Relaxed structures: Cmcm CrB(010) on Pm-3n V3Ge(100)

5 cells of CrB(010) on 2 of V3Ge(100), with [201] along [011]; the film is strained by +3.2% and +3.0% in the plane and −1.2% along its normal. The learned potential PET-MAD placed the film on the substrate, for up to three pairs of terminations. DFT then relaxed up to 6 Å on each side of the interface, with the rest of the substrate held and the rest of the film rigid, and the same atoms of each slab alone.

The interface (30 B, 30 Cr, 10 Ge and 30 V atoms), relaxed in r2SCAN+rVV10:
100
Lattice="4.7298 4.7298 0 -4.7298 4.7298 0 0 0 35.84" pbc="T T F"
Ge 2.359 2.367 7.111
Ge 2.359 7.096 7.111
V -3.697 4.729 7.18
V -1.036 4.729 7.179
V 1.033 4.729 7.18
V 3.694 4.729 7.179
V -0.003 2.366 8.149
V -0.003 7.096 8.149
V -2.367 3.553 9.443
V 2.363 3.553 9.443
V -2.369 5.908 9.443
V 2.361 5.908 9.443
Ge -0.003 4.73 9.511
Ge 4.727 4.73 9.511
V 0 2.365 10.598
V 0 7.095 10.598
Ge -2.365 2.365 11.795
Ge 2.365 2.365 11.795
V -3.547 4.73 11.795
V -1.182 4.73 11.795
V 1.182 4.73 11.795
V 3.547 4.73 11.795
V 0.006 2.327 13.015
V -0.011 7.126 13.006
Ge -0.017 4.718 14.038
V 2.361 3.554 14.112
V -2.383 5.889 14.118
V -2.405 3.506 14.23
V 2.376 5.946 14.176
Ge 4.727 4.727 14.292
V -0.023 2.356 15.391
V 0.026 7.095 15.352
V 1.28 4.844 16.185
V -1.255 4.659 16.262
Ge -2.347 7.08 16.373
Ge -2.337 2.369 16.931
V -3.612 4.834 16.929
V 3.522 4.503 17.217
V 0.341 3.203 17.56
V -0.226 6.345 17.567
Cr -0.462 1.442 19.044
Cr -1.401 4.258 19.044
Cr 1.475 5.238 19.043
Cr -2.327 7.108 19.013
Cr 0.518 8.053 19.066
B 3.354 4.26 19.588
B -3.291 5.23 19.569
B -2.329 2.385 19.692
B 0.519 3.351 19.708
B -0.454 6.147 19.707
B 0.983 1.893 20.624
B -2.808 3.814 20.637
B 2.879 5.687 20.638
B -0.917 7.598 20.635
B 0.033 4.75 20.663
Cr -0.914 2.855 21.275
Cr 1.942 3.796 21.257
Cr -4.694 4.751 21.251
Cr -1.88 5.701 21.257
Cr 0.984 6.641 21.278
Cr 0.977 1.909 22.877
Cr -2.807 3.805 22.881
Cr 0.031 4.75 22.887
Cr 2.871 5.693 22.88
Cr -0.912 7.588 22.879
B -0.914 2.857 23.483
B 1.924 3.803 23.483
B -4.697 4.749 23.483
B -1.86 5.695 23.483
B 0.978 6.641 23.483
B -0.441 1.438 24.492
B -1.386 4.276 24.492
B 1.451 5.221 24.492
B -2.333 7.114 24.492
B 0.505 8.059 24.492
Cr -2.332 2.384 25.093
Cr 0.506 3.33 25.093
Cr 3.344 4.276 25.093
Cr -3.278 5.222 25.093
Cr -0.44 6.168 25.093
Cr -0.439 1.44 26.703
Cr -1.385 4.278 26.703
Cr 1.452 5.223 26.703
Cr -2.331 7.115 26.703
Cr 0.507 8.061 26.703
B -2.334 2.384 27.314
B 0.504 3.33 27.314
B 3.342 4.276 27.314
B -3.28 5.222 27.314
B -0.442 6.168 27.314
B 0.977 1.911 28.393
B -2.807 3.803 28.393
B 0.031 4.749 28.393
B 2.868 5.695 28.393
B -0.915 7.587 28.393
Cr -0.915 2.856 28.8
Cr 1.923 3.802 28.8
Cr -4.699 4.748 28.8
Cr -1.861 5.694 28.8
Cr 0.976 6.64 28.8

The strained slab of Cmcm CrB(010) alone (30 B and 30 Cr atoms), relaxed in r2SCAN+rVV10:
60
Lattice="4.7298 4.7298 0 -4.7298 4.7298 0 0 0 23.04" pbc="T T F"
Cr -0.459 1.427 6.733
Cr -1.405 4.265 6.733
Cr 1.433 5.211 6.733
Cr -2.351 7.103 6.733
Cr 0.487 8.049 6.733
B -2.351 2.373 7.09
B 0.487 3.319 7.09
B 3.325 4.264 7.09
B -3.296 5.21 7.09
B -0.459 6.157 7.09
B 0.96 1.9 8.181
B -2.823 3.792 8.181
B 0.014 4.737 8.181
B 2.852 5.684 8.181
B -0.932 7.575 8.181
Cr -0.932 2.846 8.805
Cr 1.906 3.792 8.805
Cr -4.715 4.737 8.805
Cr -1.878 5.684 8.805
Cr 0.96 6.629 8.805
Cr 0.96 1.9 10.416
Cr -2.824 3.792 10.416
Cr 0.014 4.738 10.416
Cr 2.852 5.684 10.416
Cr -0.932 7.575 10.416
B -0.932 2.846 11.017
B 1.906 3.792 11.017
B -4.715 4.738 11.017
B -1.878 5.684 11.017
B 0.96 6.63 11.017
B -0.459 1.426 12.025
B -1.405 4.264 12.025
B 1.433 5.21 12.025
B -2.35 7.102 12.025
B 0.487 8.048 12.025
Cr -2.35 2.373 12.627
Cr 0.488 3.318 12.627
Cr 3.326 4.264 12.627
Cr -3.296 5.21 12.627
Cr -0.458 6.156 12.627
Cr -0.457 1.428 14.237
Cr -1.403 4.266 14.237
Cr 1.434 5.212 14.237
Cr -2.349 7.104 14.237
Cr 0.489 8.05 14.237
B -2.352 2.373 14.848
B 0.486 3.319 14.848
B 3.324 4.265 14.848
B -3.298 5.211 14.848
B -0.46 6.157 14.848
B 0.958 1.9 15.927
B -2.825 3.792 15.927
B 0.012 4.738 15.927
B 2.85 5.684 15.927
B -0.933 7.575 15.927
Cr -0.933 2.845 16.334
Cr 1.905 3.791 16.334
Cr -4.717 4.737 16.334
Cr -1.879 5.683 16.334
Cr 0.959 6.628 16.334

The interface (30 B, 30 Cr, 10 Ge and 30 V atoms), relaxed in r2SCAN+rVV10:
100
Lattice="4.7298 4.7298 0 -4.7298 4.7298 0 0 0 35.84" pbc="T T F"
V -0.006 2.364 6.819
V -0.006 7.093 6.819
Ge -0.003 4.729 7.761
Ge 4.727 4.729 7.761
V -2.367 3.496 7.966
V 2.363 3.496 7.966
V -2.367 5.96 7.979
V 2.363 5.96 7.979
V 0.002 2.365 8.944
V 0.002 7.095 8.944
V -3.541 4.731 10.223
V -1.185 4.732 10.223
V 1.189 4.731 10.223
V 3.545 4.732 10.223
Ge -2.363 2.367 10.297
Ge 2.367 2.367 10.297
V 0.003 2.365 11.422
V 0.003 7.095 11.422
V -2.357 3.549 12.598
V 2.371 3.554 12.585
Ge -4.727 4.731 12.584
Ge 0.003 4.731 12.573
V -2.364 5.907 12.585
V 2.364 5.913 12.599
V 0 2.367 13.794
V 0.007 7.095 13.794
Ge -2.361 2.366 14.937
V -3.534 4.718 14.941
V -1.177 4.735 14.921
V 1.184 4.726 14.921
V 3.541 4.743 14.94
Ge -2.361 7.096 14.889
V 0.003 2.371 16.27
V 0.005 7.093 16.27
V 2.47 3.526 17.192
V -2.289 3.567 17.244
Ge -4.726 4.732 17.192
Ge 0.004 4.731 17.198
V -2.461 5.935 17.19
V 2.296 5.895 17.244
B 0.552 1.491 18.719
B -0.536 7.975 18.719
B 1.477 4.305 18.945
B -1.461 5.161 18.943
B -2.356 2.368 19.032
Cr -0.438 3.27 19.312
Cr 0.457 6.197 19.311
Cr -3.333 4.286 19.387
Cr 3.349 5.181 19.387
Cr -2.356 7.097 19.42
Cr 0.48 1.426 20.986
Cr 1.42 4.264 21.032
Cr -1.402 5.201 21.032
Cr -0.462 8.04 20.986
Cr -2.356 2.368 21.057
B -0.463 3.311 21.601
B -3.301 4.259 21.615
B 3.319 5.207 21.615
B 0.481 6.154 21.601
B -2.356 7.098 21.623
B 0.95 2.84 22.613
B -1.879 3.788 22.625
B -4.721 4.733 22.603
B 1.897 5.678 22.625
B -0.932 6.625 22.612
Cr -0.925 1.893 23.23
Cr 2.855 3.783 23.224
Cr 0.009 4.733 23.232
Cr -2.837 5.683 23.224
Cr 0.943 7.573 23.23
Cr 0.955 2.841 24.846
Cr -1.883 3.787 24.846
Cr -4.721 4.733 24.846
Cr 1.901 5.679 24.846
Cr -0.937 6.625 24.846
B -0.937 1.894 25.442
B 2.847 3.786 25.442
B 0.009 4.732 25.442
B -2.829 5.678 25.442
B 0.955 7.57 25.442
B 0.482 1.421 26.502
B -2.356 2.366 26.502
B 1.428 4.258 26.502
B -1.41 5.204 26.502
B -0.464 8.042 26.502
Cr -0.464 3.312 27.021
Cr -3.302 4.258 27.021
Cr 3.32 5.204 27.021
Cr 0.482 6.149 27.021
Cr -2.356 7.095 27.021
Cr 0.482 1.42 28.757
Cr -2.356 2.366 28.757
Cr 1.428 4.258 28.757
Cr -1.41 5.204 28.757
Cr -0.464 8.042 28.757
B -0.462 3.312 29.074
B -3.3 4.258 29.074
B 3.322 5.204 29.074
B 0.484 6.15 29.074
B -2.354 7.096 29.074

The strained slab of Cmcm CrB(010) alone (30 B and 30 Cr atoms), relaxed in r2SCAN+rVV10:
60
Lattice="4.7298 4.7298 0 -4.7298 4.7298 0 0 0 24" pbc="T T F"
B 0.485 1.423 6.923
B -2.353 2.369 6.923
B 1.431 4.261 6.923
B -1.407 5.207 6.923
B -0.461 8.045 6.923
Cr -0.461 3.316 7.306
Cr -3.299 4.261 7.306
Cr 3.323 5.207 7.306
Cr 0.485 6.153 7.306
Cr -2.353 7.099 7.306
Cr 0.484 1.423 8.998
Cr -2.353 2.369 8.998
Cr 1.431 4.261 8.998
Cr -1.407 5.207 8.998
Cr -0.461 8.045 8.998
B -0.461 3.315 9.567
B -3.299 4.261 9.567
B 3.322 5.207 9.567
B 0.485 6.153 9.567
B -2.353 7.099 9.567
B 0.957 2.842 10.587
B -1.88 3.788 10.587
B -4.718 4.734 10.587
B 1.903 5.68 10.587
B -0.934 6.626 10.587
Cr -0.934 1.896 11.193
Cr 2.849 3.788 11.193
Cr 0.012 4.734 11.193
Cr -2.826 5.68 11.193
Cr 0.958 7.572 11.193
Cr 0.958 2.843 12.811
Cr -1.88 3.789 12.811
Cr -4.718 4.735 12.811
Cr 1.904 5.681 12.811
Cr -0.934 6.627 12.811
B -0.934 1.896 13.408
B 2.85 3.788 13.408
B 0.012 4.734 13.408
B -2.826 5.679 13.408
B 0.958 7.572 13.408
B 0.484 1.422 14.467
B -2.354 2.368 14.467
B 1.43 4.26 14.467
B -1.408 5.206 14.467
B -0.462 8.044 14.467
Cr -0.462 3.313 14.987
Cr -3.299 4.259 14.987
Cr 3.322 5.205 14.987
Cr 0.484 6.151 14.987
Cr -2.354 7.097 14.987
Cr 0.485 1.422 16.723
Cr -2.353 2.368 16.723
Cr 1.431 4.26 16.723
Cr -1.407 5.206 16.723
Cr -0.461 8.044 16.723
B -0.46 3.313 17.04
B -3.298 4.259 17.04
B 3.324 5.205 17.04
B 0.486 6.151 17.04
B -2.352 7.097 17.04

The interface (30 B, 30 Cr, 10 Ge and 30 V atoms), relaxed in r2SCAN+rVV10:
100
Lattice="4.7298 4.7298 0 -4.7298 4.7298 0 0 0 35.84" pbc="T T F"
V -0.006 2.364 6.878
V -0.006 7.093 6.878
Ge -0.003 4.729 7.82
Ge 4.727 4.729 7.82
V -2.367 3.496 8.024
V 2.363 3.496 8.024
V -2.367 5.96 8.037
V 2.363 5.96 8.037
V 0.002 2.365 9.002
V 0.002 7.095 9.002
V -3.541 4.731 10.281
V -1.185 4.732 10.281
V 1.189 4.731 10.281
V 3.545 4.732 10.281
Ge -2.363 2.367 10.355
Ge 2.367 2.367 10.355
V 0.003 2.365 11.48
V 0.003 7.095 11.48
Ge -4.727 4.731 12.639
Ge 0.003 4.732 12.628
V -2.361 3.548 12.656
V 2.365 3.551 12.652
V -2.359 5.911 12.654
V 2.367 5.915 12.656
V 0 2.366 13.85
V 0.008 7.099 13.851
Ge -2.361 2.367 15.012
V -3.536 4.73 14.995
V -1.195 4.72 14.965
V 1.201 4.743 14.962
V 3.543 4.731 14.997
Ge -2.36 7.093 14.976
V -0.008 2.374 16.275
V 0.021 7.081 16.284
Ge 0.008 4.726 17.194
V 2.389 3.488 17.294
Ge -4.725 4.728 17.268
V -2.388 5.986 17.316
V -2.267 3.555 17.362
V 2.288 5.904 17.354
Cr 0.451 3.277 19.211
Cr -0.473 6.13 19.22
Cr 3.361 4.275 19.349
Cr -3.374 5.134 19.354
Cr 2.351 7.074 19.406
B -2.375 7.069 19.692
B -1.444 4.229 19.803
B 1.426 5.179 19.8
B -0.471 1.416 19.913
B 0.45 7.991 19.917
B 1.873 3.749 20.801
B -1.892 5.659 20.807
B -0.918 2.835 20.864
B 0.898 6.571 20.867
B -0.01 9.434 20.925
Cr 0.972 1.892 21.477
Cr -2.824 3.769 21.509
Cr -0.009 4.702 21.462
Cr 2.804 5.639 21.506
Cr -0.993 7.518 21.478
Cr -0.95 2.812 23.101
Cr 1.878 3.761 23.086
Cr -1.897 5.646 23.087
Cr 0.931 6.596 23.102
Cr -0.01 9.434 23.11
B 0.936 1.866 23.703
B -2.848 3.758 23.703
B -0.01 4.704 23.703
B 2.828 5.65 23.703
B -0.956 7.542 23.703
B 0.464 3.284 24.711
B 3.301 4.231 24.711
B -3.32 5.176 24.711
B -0.482 6.122 24.711
B 2.355 7.068 24.711
Cr -0.482 1.393 25.312
Cr -1.428 4.231 25.312
Cr 1.41 5.177 25.312
Cr -2.374 7.069 25.312
Cr 0.464 8.014 25.312
Cr 0.465 3.287 26.923
Cr 3.302 4.232 26.923
Cr -3.319 5.178 26.923
Cr -0.481 6.124 26.923
Cr 2.357 7.07 26.923
B -0.484 1.393 27.534
B -1.43 4.231 27.534
B 1.408 5.177 27.534
B -2.376 7.069 27.534
B 0.462 8.015 27.534
B -0.957 2.812 28.613
B 1.881 3.758 28.613
B -1.903 5.65 28.613
B 0.935 6.596 28.613
B -0.011 9.434 28.613
Cr 0.935 1.865 29.019
Cr -2.849 3.757 29.019
Cr -0.011 4.703 29.019
Cr 2.826 5.649 29.019
Cr -0.957 7.541 29.019
